Relaxed point defects in SbSiTe3 (R-3)

Each is one defect in a periodic cell, named by the atoms that it adds and removes. Nearby atoms may have rearranged, and its site needn't be the most stable one. Unless it was free, the lattice is the bulk crystal's, which may come from another functional.

One interstitial Si atom (Sb10Si11Te30, charge +2), relaxed in r2SCAN+rVV10:
51
Lattice="0 -8.3187 -7.2121 10.8063 -6.239 0 -3.6021 -10.3983 7.2121" pbc="T T T"
Te 4.786 -12.464 -5.677
Te 8.428 -14.631 -5.609
Te 1.215 -10.435 -5.53
Si 7.164 -16.64 -4.766
Si 3.637 -10.403 -4.753
Sb 3.57 -14.556 -3.789
Sb 7.214 -12.48 -3.797
Sb 0.076 -8.4 -3.662
Sb 0.045 -12.487 -3.432
Si 7.253 -16.64 -2.451
Si 3.613 -10.434 -2.439
Si -0.007 -4.149 -2.434
Te 2.397 -16.607 -1.697
Te 5.977 -14.554 -1.728
Te 9.588 -12.491 -1.66
Te 6.053 -10.408 -1.682
Te 2.44 -8.34 -1.655
Te 6.021 -6.215 -1.717
Te 5.988 -18.649 -1.609
Te 2.471 -12.509 -1.607
Te -1.168 -10.39 -1.582
Te 9.596 -8.312 -1.633
Te 2.395 -4.172 -1.618
Te -1.172 -14.575 -1.544
Si 7.209 -12.481 -0.005
Te 4.813 -20.792 1.565
Te 1.181 -18.718 1.614
Te -2.419 -16.656 1.614
Te 4.815 -16.651 1.623
Te 1.216 -14.551 1.61
Te 1.168 -10.383 1.647
Te 4.779 -8.336 1.572
Te 1.144 -6.211 1.596
Te 8.36 -14.549 1.675
Te -2.414 -12.506 1.707
Te 4.828 -12.473 1.655
Te 8.445 -10.405 1.725
Si 3.616 -14.575 2.429
Si -0.004 -8.286 2.426
Si 7.198 -20.831 2.465
Sb 3.624 -18.644 3.481
Sb -0.01 -16.631 3.577
Sb 0.015 -12.493 3.625
Sb 7.184 -16.713 3.724
Sb 3.538 -10.327 3.651
Sb 7.201 -12.474 3.788
Si 3.618 -14.528 4.741
Si -0.026 -8.318 4.74
Te 6.004 -14.564 5.641
Te 2.426 -12.465 5.589
Te -1.173 -10.401 5.586

One interstitial Si atom (Sb10Si11Te30, charge +4), relaxed in r2SCAN+rVV10:
51
Lattice="0 -8.3187 -7.2121 10.8063 -6.239 0 -3.6021 -10.3983 7.2121" pbc="T T T"
Te 4.75 -12.329 -5.738
Te 1.311 -10.3 -5.701
Te 8.431 -14.53 -5.466
Si 7.201 -16.619 -4.757
Si 3.685 -10.247 -4.695
Sb 3.641 -14.641 -3.493
Sb 7.247 -12.474 -3.5
Sb 7.261 -8.313 -3.451
Sb -0.118 -12.451 -3.406
Sb -0.039 -8.269 -3.45
Si 7.153 -16.671 -2.455
Si -0.095 -4.121 -2.453
Si 3.636 -10.385 -2.383
Te 2.379 -4.197 -1.781
Te 5.959 -18.761 -1.678
Te 2.442 -16.614 -1.702
Te 5.965 -14.596 -1.611
Te -1.184 -14.538 -1.647
Te 9.575 -12.486 -1.632
Te 2.432 -12.448 -1.611
Te 2.484 -8.282 -1.576
Te 5.993 -6.188 -1.615
Te -1.274 -10.398 -1.545
Te 6.038 -10.374 -1.52
Te 9.643 -8.283 -1.524
Si 2.291 -4.239 0.737
Te 1.194 -10.46 1.503
Te 1.228 -14.592 1.561
Te 8.308 -14.64 1.586
Te -2.46 -12.513 1.582
Te 4.822 -12.513 1.615
Te 4.805 -8.257 1.627
Te 4.784 -20.809 1.731
Te 1.348 -18.652 1.67
Te -2.448 -16.702 1.668
Te 4.803 -16.696 1.67
Te 8.404 -10.378 1.666
Te 1.07 -6.241 1.758
Si 7.214 -20.816 2.431
Si 3.624 -14.59 2.429
Si -0.163 -8.561 2.415
Sb 0.117 -12.406 3.367
Sb 0.096 -16.742 3.498
Sb 3.681 -10.428 3.529
Sb 7.17 -16.636 3.588
Sb 7.161 -12.485 3.584
Si 3.611 -14.551 4.733
Si 0.026 -8.276 4.701
Te 2.403 -12.442 5.451
Te -1.127 -10.354 5.472
Te 6.014 -14.582 5.563

One interstitial Si atom (Sb10Si11Te30, charge -2), relaxed in r2SCAN+rVV10:
51
Lattice="0 -8.3187 -7.2121 10.8063 -6.239 0 -3.6021 -10.3983 7.2121" pbc="T T T"
Te 1.298 -10.047 -5.827
Te 4.806 -12.34 -5.668
Te 8.413 -14.559 -5.594
Si 3.585 -10.292 -4.826
Sb -0.182 -12.582 -3.926
Sb 3.487 -14.563 -3.835
Sb 7.146 -12.499 -3.589
Sb 0.05 -8.351 -3.644
Sb 7.273 -8.309 -3.462
Sb 3.68 -6.209 -3.362
Si 7.161 -16.681 -2.64
Si -1.205 -14.591 -2.595
Si 3.484 -10.519 -2.534
Si 0.02 -4.193 -2.23
Te 2.349 -16.582 -1.919
Te 2.22 -12.603 -1.865
Te 5.96 -18.722 -1.823
Te 5.913 -14.65 -1.794
Te -1.289 -10.601 -1.799
Te 5.88 -10.516 -1.653
Te 9.567 -12.529 -1.597
Te 2.348 -8.484 -1.582
Te 6.194 -6.094 -1.488
Te 9.653 -8.336 -1.414
Te 2.439 -4.12 -1.427
Te -1.036 -14.23 -0.228
Te 4.596 -12.576 1.326
Te 8.162 -10.505 1.449
Te 4.764 -8.297 1.405
Te 1.112 -6.382 1.354
Te 8.293 -14.726 1.525
Te 1.144 -10.642 1.457
Te 4.839 -20.718 1.783
Te 1.301 -18.612 1.823
Te 4.853 -16.672 1.804
Te -2.36 -16.58 1.869
Te -2.493 -12.354 1.943
Te 1.368 -14.633 1.993
Si -0.049 -8.519 2.103
Si 7.162 -8.345 2.272
Si 7.217 -20.752 2.685
Si 3.797 -14.535 2.672
Sb 3.632 -10.439 3.325
Sb 7.178 -12.632 3.618
Sb 0.087 -12.429 3.764
Sb 7.23 -16.672 3.864
Si -0.023 -8.255 4.373
Si 3.867 -14.427 4.986
Te 2.548 -12.334 5.6
Te -1.072 -10.187 5.604
Te 6.22 -14.323 5.968

One interstitial Si atom (Sb10Si11Te30, charge -4), loosely relaxed in r2SCAN+rVV10:
51
Lattice="0 -8.3187 -7.2121 10.8063 -6.239 0 -3.6021 -10.3983 7.2121" pbc="T T T"
Te 8.378 -14.572 -5.59
Te 4.808 -12.476 -5.475
Te 1.295 -10.482 -5.352
Si 7.277 -16.647 -4.749
Si 3.703 -10.446 -4.524
Sb -0.035 -8.196 -3.739
Sb 3.653 -6.392 -3.554
Sb 3.861 -14.464 -3.518
Sb 0.013 -12.466 -3.496
Sb 7.352 -11.438 -3.458
Si 0.097 -4.036 -2.48
Si 7.224 -16.651 -2.438
Si 3.728 -10.34 -2.19
Te 6.203 -14.468 -1.756
Te 2.524 -4.276 -1.783
Te 9.587 -12.304 -1.738
Te 5.942 -18.718 -1.646
Te 2.28 -16.666 -1.555
Te -1.325 -14.673 -1.631
Te 2.422 -12.413 -1.567
Te 2.421 -8.261 -1.558
Te -1.224 -10.463 -1.537
Te 6.003 -6.179 -1.354
Te 10.075 -8.316 -1.191
Te 5.954 -10.393 -1.01
Si 3.726 -19.198 0.893
Te 5.159 -21.612 1.043
Te 4.72 -16.361 1.26
Te 1.042 -18.9 1.384
Te -2.547 -12.506 1.38
Te 1.054 -14.583 1.518
Te 8.352 -14.573 1.62
Te 1.131 -10.353 1.577
Te 8.434 -10.421 1.638
Te 4.623 -12.449 1.665
Te 4.836 -8.224 1.742
Te 1.185 -6.241 1.686
Te -2.316 -16.669 1.882
Si 3.443 -14.564 2.395
Si -0.029 -8.283 2.447
Si 6.52 -20.124 2.593
Sb -0.095 -12.535 3.416
Sb 4.314 -18.979 3.49
Sb 7.047 -16.719 3.455
Sb 7.163 -12.493 3.512
Sb 3.518 -10.369 3.65
Si 3.456 -14.692 4.707
Si -0.078 -8.382 4.747
Te 5.949 -14.69 5.28
Te 2.322 -12.503 5.416
Te -1.369 -10.426 5.433

One interstitial Si atom (Sb10Si11Te30, charge +1, atomic moments summing to 0.5 μB), relaxed in r2SCAN+rVV10:
51
Lattice="0 -8.3187 -7.2121 10.8063 -6.239 0 -3.6021 -10.3983 7.2121" pbc="T T T"
Te 8.407 -14.647 -5.634
Te 4.766 -12.479 -5.649
Te 1.198 -10.422 -5.574
Si 7.153 -16.647 -4.765
Si 3.613 -10.398 -4.769
Sb 7.205 -12.504 -3.791
Sb 3.572 -14.556 -3.732
Sb 0.064 -8.4 -3.665
Sb 0.042 -12.488 -3.489
Si 7.26 -16.633 -2.451
Si 3.614 -10.432 -2.454
Si -0.017 -4.176 -2.407
Te 2.408 -16.622 -1.653
Te 5.989 -14.535 -1.743
Te 6.061 -10.39 -1.708
Te 2.424 -8.338 -1.677
Te 6.033 -6.213 -1.739
Te 6.01 -18.636 -1.583
Te -1.155 -14.561 -1.571
Te 2.514 -12.512 -1.576
Te 9.572 -12.522 -1.634
Te -1.158 -10.394 -1.591
Te 9.584 -8.357 -1.61
Te 2.4 -4.184 -1.62
Si 7.21 -12.48 -0.004
Te 4.816 -20.792 1.566
Te 1.176 -18.725 1.603
Te -2.424 -16.648 1.612
Te 4.833 -16.6 1.601
Te 1.214 -14.54 1.612
Te 4.843 -12.438 1.63
Te 4.764 -8.334 1.586
Te 1.1 -6.202 1.56
Te 8.358 -14.567 1.699
Te -2.42 -12.512 1.725
Te 1.183 -10.38 1.668
Te 8.431 -10.422 1.738
Si 3.628 -14.545 2.401
Si 0 -8.281 2.441
Si 7.19 -20.836 2.489
Sb 3.643 -18.668 3.483
Sb -0.001 -16.628 3.566
Sb 0.005 -12.496 3.633
Sb 7.174 -16.689 3.72
Sb 3.547 -10.329 3.658
Sb 7.209 -12.454 3.783
Si 3.626 -14.524 4.717
Si -0.007 -8.325 4.756
Te 5.999 -14.567 5.641
Te 2.425 -12.476 5.591
Te -1.168 -10.398 5.602

One interstitial Si atom (Sb10Si11Te30, charge +3, atomic moments summing to 0.6 μB), relaxed in r2SCAN+rVV10:
51
Lattice="0 -8.3187 -7.2121 10.8063 -6.239 0 -3.6021 -10.3983 7.2121" pbc="T T T"
Te 4.782 -12.359 -5.636
Te 1.287 -10.241 -5.61
Te 8.424 -14.53 -5.468
Si 7.204 -16.619 -4.754
Si 3.684 -10.254 -4.67
Sb 3.615 -14.652 -3.532
Sb -0.106 -12.487 -3.463
Sb 7.251 -12.453 -3.492
Sb 7.267 -8.306 -3.48
Sb -0.017 -8.259 -3.45
Si 7.161 -16.673 -2.454
Si 3.642 -10.377 -2.364
Si -0.071 -4.111 -2.44
Te 2.419 -4.161 -1.811
Te 5.968 -18.76 -1.683
Te 2.42 -16.647 -1.695
Te -1.186 -14.57 -1.666
Te 5.952 -14.596 -1.637
Te 2.431 -12.45 -1.629
Te 9.599 -12.461 -1.594
Te -1.254 -10.429 -1.573
Te 2.482 -8.273 -1.579
Te 6.004 -6.19 -1.637
Te 6.047 -10.368 -1.518
Te 9.636 -8.29 -1.525
Si 2.301 -4.196 0.74
Te 1.189 -10.449 1.522
Te 1.224 -14.58 1.559
Te 8.302 -14.647 1.588
Te -2.45 -12.509 1.588
Te 4.814 -12.512 1.612
Te 4.804 -8.275 1.63
Te 4.793 -20.801 1.717
Te 1.338 -18.67 1.656
Te -2.453 -16.678 1.672
Te 4.797 -16.683 1.655
Te 8.401 -10.38 1.667
Te 1.055 -6.299 1.666
Si 7.209 -20.802 2.448
Si 3.618 -14.585 2.424
Si -0.14 -8.507 2.405
Sb 0.089 -12.399 3.388
Sb 0.101 -16.72 3.482
Sb 3.655 -10.434 3.543
Sb 7.176 -16.642 3.596
Sb 7.166 -12.496 3.574
Si 3.611 -14.546 4.729
Si 0.007 -8.327 4.701
Te 2.396 -12.457 5.477
Te -1.161 -10.385 5.502
Te 6.012 -14.577 5.56

One interstitial Si atom (Sb10Si11Te30, charge -1, atomic moments summing to 0.6 μB), relaxed in r2SCAN+rVV10:
51
Lattice="0 -8.3187 -7.2121 10.8063 -6.239 0 -3.6021 -10.3983 7.2121" pbc="T T T"
Te 1.285 -10.131 -5.768
Te 4.826 -12.361 -5.663
Te 8.419 -14.575 -5.591
Si 3.614 -10.315 -4.814
Sb -0.065 -12.65 -3.905
Sb 3.579 -14.594 -3.807
Sb 7.176 -12.488 -3.591
Sb 0.052 -8.405 -3.638
Sb 7.252 -8.285 -3.476
Sb 3.655 -6.199 -3.433
Si 7.196 -16.706 -2.625
Si -1.177 -14.658 -2.644
Si 3.523 -10.51 -2.521
Si 0.003 -4.173 -2.226
Te 2.411 -16.592 -1.852
Te 6.01 -18.762 -1.837
Te 5.973 -14.661 -1.774
Te 2.287 -12.613 -1.846
Te -1.216 -10.575 -1.799
Te 9.584 -12.525 -1.599
Te 5.914 -10.516 -1.647
Te 2.378 -8.462 -1.611
Te 6.121 -6.114 -1.524
Te 9.624 -8.307 -1.416
Te 2.43 -4.117 -1.447
Te -1.442 -14.134 -0.299
Te 4.579 -12.56 1.342
Te 8.249 -10.504 1.426
Te 4.798 -8.335 1.443
Te 1.174 -6.398 1.392
Te 8.339 -14.737 1.529
Te 1.17 -10.634 1.47
Te 4.825 -20.699 1.76
Te 1.287 -18.618 1.789
Te 4.846 -16.643 1.824
Te -2.406 -16.52 1.81
Te 1.259 -14.598 1.895
Te -2.517 -12.284 2.075
Si -0.009 -8.527 2.153
Si 7.201 -8.367 2.285
Si 3.685 -14.531 2.611
Si 7.18 -20.71 2.694
Sb 3.645 -10.456 3.38
Sb 7.228 -12.595 3.464
Sb 0.06 -12.433 3.784
Sb 7.192 -16.57 3.962
Si 0.051 -8.303 4.434
Si 3.76 -14.437 4.923
Te 2.53 -12.338 5.63
Te -1.072 -10.201 5.658
Te 6.121 -14.326 5.862

One interstitial Si atom (Sb10Si11Te30, charge -3, atomic moments summing to 0.5 μB), loosely relaxed in r2SCAN+rVV10:
51
Lattice="0 -8.3187 -7.2121 10.8063 -6.239 0 -3.6021 -10.3983 7.2121" pbc="T T T"
Te 8.363 -14.553 -5.458
Te 4.853 -12.434 -5.411
Te 1.249 -10.405 -5.385
Si 7.254 -16.638 -4.672
Si 3.658 -10.391 -4.577
Sb -0.049 -8.167 -3.602
Sb 3.794 -14.485 -3.479
Sb 0.009 -12.444 -3.498
Sb 3.653 -6.28 -3.489
Sb 7.29 -11.784 -3.404
Si 7.192 -16.658 -2.365
Si 0.135 -4.016 -2.417
Si 3.686 -10.343 -2.248
Te 5.934 -18.757 -1.606
Te 2.32 -16.636 -1.556
Te -1.285 -14.638 -1.646
Te 6.137 -14.501 -1.639
Te 2.406 -12.42 -1.576
Te 9.682 -12.3 -1.586
Te 6.076 -6.258 -1.61
Te 2.542 -4.184 -1.623
Te -1.229 -10.443 -1.517
Te 2.436 -8.262 -1.529
Te 9.856 -8.223 -1.42
Te 5.944 -10.405 -1.141
Si 3.72 -19.199 0.703
Te 4.895 -21.584 0.809
Te 4.732 -16.422 1.436
Te -2.596 -12.58 1.368
Te 1.06 -18.777 1.511
Te 1.081 -14.562 1.574
Te 8.399 -14.508 1.569
Te 4.668 -12.402 1.634
Te 1.12 -10.366 1.591
Te 8.447 -10.359 1.658
Te 4.84 -8.221 1.734
Te 1.232 -6.215 1.721
Te -2.496 -16.536 1.877
Si 3.49 -14.498 2.388
Si 0 -8.27 2.443
Si 6.754 -20.56 2.51
Sb 4.432 -19.413 3.324
Sb 7.092 -16.648 3.386
Sb -0.127 -12.501 3.445
Sb 7.201 -12.474 3.508
Sb 3.545 -10.359 3.625
Si 3.503 -14.615 4.685
Si -0.047 -8.359 4.745
Te 5.99 -14.671 5.3
Te 2.274 -12.476 5.411
Te -1.339 -10.385 5.44

One interstitial Te atom (Sb10Si10Te31, charge +2), relaxed in r2SCAN+rVV10:
51
Lattice="0 -8.3187 -7.2121 10.8063 -6.239 0 -3.6021 -10.3983 7.2121" pbc="T T T"
Te 8.291 -14.627 -5.705
Te 4.71 -12.46 -5.726
Te 1.071 -10.469 -5.734
Si 3.503 -10.331 -4.994
Si 7.128 -16.65 -4.769
Sb 7.117 -12.36 -3.877
Sb -0.014 -8.401 -3.87
Sb 3.522 -14.537 -3.835
Sb 0.071 -12.497 -3.413
Si 3.511 -10.289 -2.701
Si 7.288 -16.642 -2.45
Si -0.109 -4.163 -2.442
Si 0.118 -16.694 -2.226
Te 5.921 -10.109 -2.064
Te 5.922 -14.538 -1.84
Te 2.303 -8.274 -1.813
Te 5.978 -6.227 -1.777
Te 9.605 -12.604 -1.748
Te 2.544 -12.388 -1.687
Te -1.129 -10.327 -1.627
Te 9.353 -8.482 -1.587
Te 2.304 -4.225 -1.631
Te 6.121 -18.66 -1.515
Te 2.55 -16.567 -1.495
Te -1.088 -14.568 -1.488
Te 7.19 -12.531 -0.036
Te 1.112 -18.64 1.445
Te 4.782 -20.738 1.489
Te -2.455 -16.596 1.539
Te 5.064 -16.477 1.593
Te 1.306 -14.498 1.626
Te 4.735 -8.405 1.615
Te 1.067 -6.336 1.651
Te -2.377 -12.492 1.777
Te 4.828 -12.372 1.761
Te 1.309 -10.452 1.798
Te 8.47 -10.436 1.817
Te 8.507 -14.842 2.07
Si 3.715 -14.559 2.447
Si 7.157 -20.797 2.456
Si 0.112 -8.432 2.692
Sb 3.546 -18.56 3.312
Sb -0.068 -16.594 3.521
Sb 0.073 -12.526 3.685
Sb 7.265 -16.788 3.911
Sb 7.3 -12.586 3.864
Sb 3.626 -10.318 3.851
Si 3.658 -14.561 4.76
Te 6.032 -14.614 5.724
Te 2.462 -12.519 5.662
Te -1.09 -10.466 5.762

One interstitial Te atom (Sb10Si10Te31, charge +4), relaxed in r2SCAN+rVV10:
51
Lattice="0 -8.3187 -7.2121 10.8063 -6.239 0 -3.6021 -10.3983 7.2121" pbc="T T T"
Te 4.843 -12.465 -5.567
Te 1.187 -10.382 -5.582
Te 8.384 -14.576 -5.466
Si 3.574 -10.432 -4.754
Si 7.215 -16.682 -4.732
Sb 3.618 -14.436 -3.791
Sb -0.005 -12.462 -3.633
Sb 0.007 -8.328 -3.541
Sb 3.484 -6.138 -3.469
Sb 7.186 -12.595 -3.381
Sb 7.178 -8.309 -3.317
Si 7.232 -16.605 -2.419
Si 3.59 -10.345 -2.442
Si -0.063 -4.168 -2.427
Te 6.087 -18.778 -1.701
Te 2.461 -16.55 -1.717
Te -1.17 -14.576 -1.656
Te 2.421 -12.453 -1.712
Te 2.364 -4.083 -1.666
Te 5.962 -14.573 -1.606
Te 9.634 -12.503 -1.552
Te -1.186 -10.413 -1.592
Te 2.402 -8.284 -1.572
Te 5.995 -6.173 -1.569
Te 5.987 -10.382 -1.541
Te 9.601 -8.331 -1.509
Te 3.596 -18.724 0.017
Te 1.212 -10.384 1.54
Te 1.156 -14.61 1.578
Te 4.822 -12.545 1.61
Te -2.515 -12.437 1.598
Te 8.405 -10.424 1.615
Te 4.814 -8.331 1.584
Te 1.177 -6.209 1.59
Te 1.117 -18.657 1.741
Te -2.425 -16.618 1.69
Te 8.448 -14.629 1.704
Te 4.747 -20.885 1.758
Te 4.934 -16.562 1.804
Si 7.211 -20.766 2.466
Si 3.531 -14.536 2.469
Si 0.07 -8.307 2.462
Sb -0.073 -12.483 3.35
Sb 3.637 -10.411 3.358
Sb 7.326 -12.575 3.513
Sb 7.28 -16.627 3.882
Si 3.683 -14.583 4.782
Si -0.002 -8.351 4.781
Te 2.27 -12.559 5.444
Te -1.087 -10.442 5.638
Te 6.059 -14.51 5.668

One interstitial Te atom (Sb10Si10Te31, charge -2), relaxed in r2SCAN+rVV10:
51
Lattice="0 -8.3187 -7.2121 10.8063 -6.239 0 -3.6021 -10.3983 7.2121" pbc="T T T"
Te 8.329 -14.631 -5.438
Te 5.238 -12.651 -5.149
Te 0.872 -10.038 -5.005
Si 3.581 -10.583 -4.85
Si 7.172 -16.622 -4.502
Sb 3.715 -14.538 -3.479
Sb 0.026 -12.331 -3.375
Sb 7.42 -12.552 -3.306
Sb -0.272 -8.143 -3.276
Si -0.11 -4.195 -2.567
Si 3.636 -10.351 -2.532
Te 2.41 -4.405 -2.483
Si 7.192 -16.619 -2.199
Te 5.882 -6.304 -1.903
Te 9.68 -8.262 -1.765
Te 2.467 -8.212 -1.784
Te 6.047 -10.342 -1.657
Te 5.962 -18.721 -1.538
Te 2.374 -16.755 -1.512
Te -1.227 -14.7 -1.505
Te 2.49 -12.357 -1.532
Te 6.163 -14.479 -1.343
Te -1.212 -10.382 -1.346
Te 9.85 -12.087 -0.944
Te 2.755 -3.396 0.308
Te 1.213 -14.567 1.31
Te 1.305 -19.032 1.42
Te 4.652 -20.947 1.469
Te -2.694 -16.839 1.528
Te 4.787 -16.636 1.497
Te -2.575 -12.607 1.5
Te 1.282 -10.208 1.556
Te 8.519 -14.408 1.665
Te 4.816 -12.456 1.658
Te 4.806 -8.337 1.809
Te 1.343 -6.085 1.805
Te 8.383 -10.335 1.852
Si 7.012 -20.923 2.323
Si 3.586 -14.557 2.271
Si 0.105 -8.201 2.536
Sb -0.071 -16.911 3.082
Sb -0.016 -12.541 3.249
Sb 3.568 -18.787 3.443
Sb 7.156 -16.641 3.542
Sb 7.267 -12.483 3.645
Sb 3.542 -10.414 3.705
Si 3.514 -14.654 4.567
Si -0.007 -8.399 4.822
Te 2.279 -12.651 5.443
Te 5.888 -14.681 5.485
Te -1.209 -10.517 5.457

One interstitial Te atom (Sb10Si10Te31, charge -4), loosely relaxed in r2SCAN+rVV10:
51
Lattice="0 -8.3187 -7.2121 10.8063 -6.239 0 -3.6021 -10.3983 7.2121" pbc="T T T"
Te 5.077 -11.477 -6.544
Te 8.324 -14.679 -5.528
Te 1.168 -10.384 -5.525
Si 3.596 -10.414 -4.803
Te 4.166 -13.367 -4.549
Sb 7.21 -8.369 -3.594
Sb 6.882 -12.736 -3.495
Sb -0.118 -8.404 -3.513
Sb 3.497 -6.147 -3.497
Sb 3.547 -16.019 -3.398
Sb 0.184 -12.421 -3.376
Si 6.005 -16.587 -2.686
Si 3.582 -10.462 -2.461
Si -0.033 -4.136 -2.405
Si 0.114 -16.549 -2.208
Te -1.29 -10.442 -1.881
Te 6.014 -10.494 -1.719
Te 2.423 -8.316 -1.66
Te 6.01 -6.029 -1.662
Te 9.539 -12.438 -1.644
Te 9.523 -8.349 -1.55
Te -1.154 -14.437 -1.528
Te 2.334 -3.974 -1.491
Te 6.017 -18.752 -1.44
Te 6.481 -14.584 -1.277
Te 2.435 -12.373 -1.335
Te 2.311 -16.694 -0.915
Te 4.956 -8.419 0.962
Te 5.057 -12.715 1.402
Te 1.052 -6.241 1.398
Te 1.028 -10.312 1.536
Te 4.816 -16.683 1.633
Te -2.434 -16.486 1.637
Te -2.414 -12.356 1.712
Te 4.754 -20.812 1.753
Te 1.21 -14.401 1.764
Te 8.456 -10.436 1.849
Te 1.019 -18.51 1.889
Te 8.532 -14.537 1.96
Si 3.685 -14.551 2.388
Si 7.069 -8.388 2.441
Si 7.183 -20.689 2.503
Si 0.18 -8.174 2.642
Sb 3.616 -10.399 2.809
Sb 7.221 -16.563 3.726
Sb 0.034 -12.428 3.706
Sb 7.255 -12.342 3.767
Si 3.676 -14.443 4.686
Te 2.666 -12.15 5.169
Te 5.977 -14.522 5.746
Te -1.215 -10.25 5.682

One interstitial Te atom (Sb10Si10Te31, charge +3, atomic moments summing to 0.6 μB), relaxed in r2SCAN+rVV10:
51
Lattice="0 -8.3187 -7.2121 10.8063 -6.239 0 -3.6021 -10.3983 7.2121" pbc="T T T"
Te 8.332 -14.647 -5.7
Te 4.729 -12.486 -5.741
Te 1.139 -10.476 -5.673
Si 3.571 -10.364 -4.93
Si 7.12 -16.646 -4.77
Sb 3.52 -14.561 -3.857
Sb 7.156 -12.433 -3.916
Sb 0.042 -8.404 -3.85
Sb 0.087 -12.478 -3.379
Si 3.549 -10.348 -2.626
Si 7.298 -16.637 -2.454
Si -0.043 -4.157 -2.464
Si 0.043 -16.672 -2.297
Te 5.98 -10.23 -1.948
Te 5.906 -14.567 -1.844
Te 9.613 -12.573 -1.783
Te 2.349 -8.303 -1.79
Te 5.986 -6.242 -1.765
Te 2.539 -12.438 -1.656
Te 2.476 -16.561 -1.558
Te -1.123 -10.31 -1.616
Te 9.458 -8.424 -1.621
Te 2.35 -4.233 -1.629
Te 6.087 -18.635 -1.521
Te -1.118 -14.553 -1.486
Te 7.202 -12.49 -0.009
Te 4.802 -20.766 1.501
Te 1.152 -18.668 1.494
Te -2.418 -16.613 1.537
Te 4.955 -16.537 1.623
Te 1.263 -14.489 1.626
Te 4.734 -8.417 1.604
Te 1.071 -6.284 1.635
Te -2.384 -12.478 1.762
Te 4.803 -12.391 1.78
Te 1.263 -10.423 1.781
Te 8.502 -10.401 1.83
Te 8.438 -14.731 1.944
Si 7.19 -20.809 2.434
Si 3.652 -14.565 2.466
Si 0.066 -8.373 2.611
Sb 3.596 -18.591 3.351
Sb -0.038 -16.611 3.516
Sb 0.043 -12.51 3.69
Sb 3.571 -10.317 3.839
Sb 7.216 -16.766 3.864
Sb 7.259 -12.524 3.904
Si 3.625 -14.551 4.78
Te 6.015 -14.591 5.71
Te 2.428 -12.503 5.671
Te -1.138 -10.447 5.709

One interstitial Te atom (Sb10Si10Te31, charge +1, atomic moments summing to 0.6 μB), relaxed in r2SCAN+rVV10:
51
Lattice="0 -8.3187 -7.2121 10.8063 -6.239 0 -3.6021 -10.3983 7.2121" pbc="T T T"
Te 1.067 -10.455 -5.759
Te 8.281 -14.596 -5.7
Te 4.674 -12.496 -5.732
Si 3.49 -10.359 -4.991
Si 7.147 -16.637 -4.762
Sb 7.09 -12.409 -3.854
Sb -0.038 -8.401 -3.858
Sb 3.541 -14.558 -3.774
Sb 0.071 -12.481 -3.466
Si 3.514 -10.316 -2.694
Si 7.262 -16.651 -2.465
Si -0.127 -4.183 -2.448
Si 0.127 -16.674 -2.234
Te 5.929 -10.103 -2.07
Te 5.879 -14.584 -1.891
Te 9.56 -12.616 -1.782
Te 2.292 -8.291 -1.818
Te 5.985 -6.221 -1.78
Te 2.61 -12.41 -1.643
Te -1.149 -10.323 -1.64
Te 9.337 -8.51 -1.581
Te 2.291 -4.235 -1.641
Te 6.131 -18.687 -1.517
Te 2.55 -16.581 -1.473
Te -1.055 -14.538 -1.492
Te 7.196 -12.489 -0.008
Te 4.769 -20.757 1.497
Te 1.103 -18.665 1.457
Te -2.454 -16.591 1.539
Te 5.082 -16.456 1.578
Te 1.324 -14.491 1.636
Te 4.752 -8.41 1.623
Te 0.995 -6.311 1.617
Te -2.38 -12.497 1.777
Te 4.856 -12.348 1.785
Te 1.318 -10.433 1.81
Te 8.528 -10.385 1.876
Te 8.488 -14.855 2.068
Si 3.74 -14.544 2.447
Si 7.144 -20.8 2.452
Si 0.099 -8.403 2.681
Sb 3.539 -18.575 3.314
Sb -0.077 -16.604 3.526
Sb 0.085 -12.518 3.68
Sb 3.647 -10.319 3.85
Sb 7.275 -16.781 3.901
Sb 7.328 -12.549 3.851
Si 3.671 -14.559 4.759
Te 6.046 -14.599 5.714
Te 2.466 -12.525 5.666
Te -1.084 -10.448 5.748

One interstitial Te atom (Sb10Si10Te31, charge -1, atomic moments summing to 0.6 μB), relaxed in r2SCAN+rVV10:
51
Lattice="0 -8.3187 -7.2121 10.8063 -6.239 0 -3.6021 -10.3983 7.2121" pbc="T T T"
Te 8.381 -14.618 -5.408
Te 5.124 -12.654 -5.26
Si 3.589 -10.564 -4.88
Te 0.875 -10.037 -4.947
Si 7.199 -16.626 -4.53
Sb 3.668 -14.568 -3.488
Sb 7.325 -12.542 -3.414
Sb 0.003 -12.379 -3.348
Sb -0.177 -8.099 -3.12
Si -0.071 -4.186 -2.583
Si 3.639 -10.374 -2.546
Te 2.462 -4.435 -2.408
Si 7.193 -16.634 -2.229
Te 5.922 -6.305 -1.863
Te 9.697 -8.283 -1.729
Te 2.52 -8.226 -1.736
Te 6.024 -10.352 -1.643
Te 5.976 -18.737 -1.549
Te 2.385 -16.728 -1.549
Te -1.231 -14.694 -1.504
Te 2.491 -12.382 -1.543
Te 6.107 -14.505 -1.417
Te -1.216 -10.388 -1.336
Te 9.738 -12.135 -1.073
Te 2.419 -3.208 0.243
Te 1.228 -14.58 1.345
Te 1.324 -19.014 1.414
Te 4.684 -20.928 1.493
Te 4.798 -16.651 1.529
Te -2.535 -12.588 1.512
Te -2.644 -16.837 1.573
Te 8.489 -14.434 1.649
Te 1.273 -10.242 1.56
Te 4.823 -12.467 1.654
Te 8.398 -10.346 1.828
Te 4.819 -8.339 1.797
Te 1.283 -6.117 1.779
Si 7.061 -20.909 2.314
Si 3.604 -14.567 2.301
Si 0.078 -8.226 2.504
Sb -0.001 -16.909 3.093
Sb 0.012 -12.524 3.281
Sb 3.607 -18.783 3.497
Sb 7.183 -16.635 3.548
Sb 7.248 -12.49 3.646
Sb 3.566 -10.411 3.684
Si 3.535 -14.647 4.599
Si -0.002 -8.372 4.794
Te 5.914 -14.672 5.503
Te 2.29 -12.64 5.46
Te -1.181 -10.488 5.455
